Computed properties of Ba4Hf3RuO12 (P4/mmm)

Ba4Hf3RuO12 was derived from Ba4Hf3TiO12 (Amm2; itself a constructed crystal) by replacing Ti by Ru.

VASP relaxed the cell in r2SCAN, with PBE PAW potentials (O, Ru_pv, Ba_sv_GW, Hf_pv), a 520 eV cutoff, Gaussian smearing of 0.1 eV. A copy was also relaxed with PBEsol (VASP) and the machine-learned potential SevenNet-l3i5.

Computing times, on virtual CPUs of a shared Intel Xeon server
Method | k-points | One run
r2SCAN (VASP) | 2×7×7 | 4.9 min on 16 CPUs
PBEsol (VASP) | 2×7×7 | 4.8 min on 16 CPUs
HSE06 (VASP) | 1×4×4 | 47 min on 16 CPUs
SevenNet-l3i5 | n/a | 1.1 s on 1 CPU
One run is the wall time to compute the 20-atom cell from scratch, at fixed geometry with those k-points, plus any analysis of its bands, orbitals and charges, which differs between methods.

r2SCAN tends to overstate a metal's moments. The density of states is a broadened average over interpolated bands, and can be 20% or more from the value at the Fermi level itself. The spins were started parallel, and another order may lie lower.

data_Ba4Hf3RuO12
_symmetry_space_group_name_H-M 'P4/mmm'
_symmetry_Int_Tables_number 123
_cell_length_a 4.134
_cell_length_b 4.134
_cell_length_c 16.483
_cell_angle_alpha 90
_cell_angle_beta 90
_cell_angle_gamma 90
loop_
_atom_site_label
_atom_site_fract_x
_atom_site_fract_y
_atom_site_fract_z
O1 0 0 0.1267
O2 0 0 0.3794
O3 0 0.5 0
O4 0 0.5 0.5
O5 0 0.5 0.2527
Ru1 0 0 0.5
Ba1 0.5 0.5 0.1269
Ba2 0.5 0.5 0.3812
Hf1 0 0 0
Hf2 0 0 0.2528

At 0 K, SevenNet-l3i5 finds no imaginary vibration in a supercell of 80 atoms.

Formation energy (eV/atom): r2SCAN gives −3.325, SevenNet-l3i5 gives −2.959
Spin moment per atom (μB): r2SCAN gives 0.11, PBEsol gives 0.07
Volume per atom (Å³): r2SCAN gives 14.09, SevenNet-l3i5 gives 14.48
Bulk modulus (GPa): SevenNet-l3i5 gives 157
Density of states within 0.4 eV of E_F (states/eV per atom): r2SCAN gives 0.11, PBEsol gives 0.19

It has no band gap in r2SCAN, and the states at the Fermi level are mainly Ru d and O p.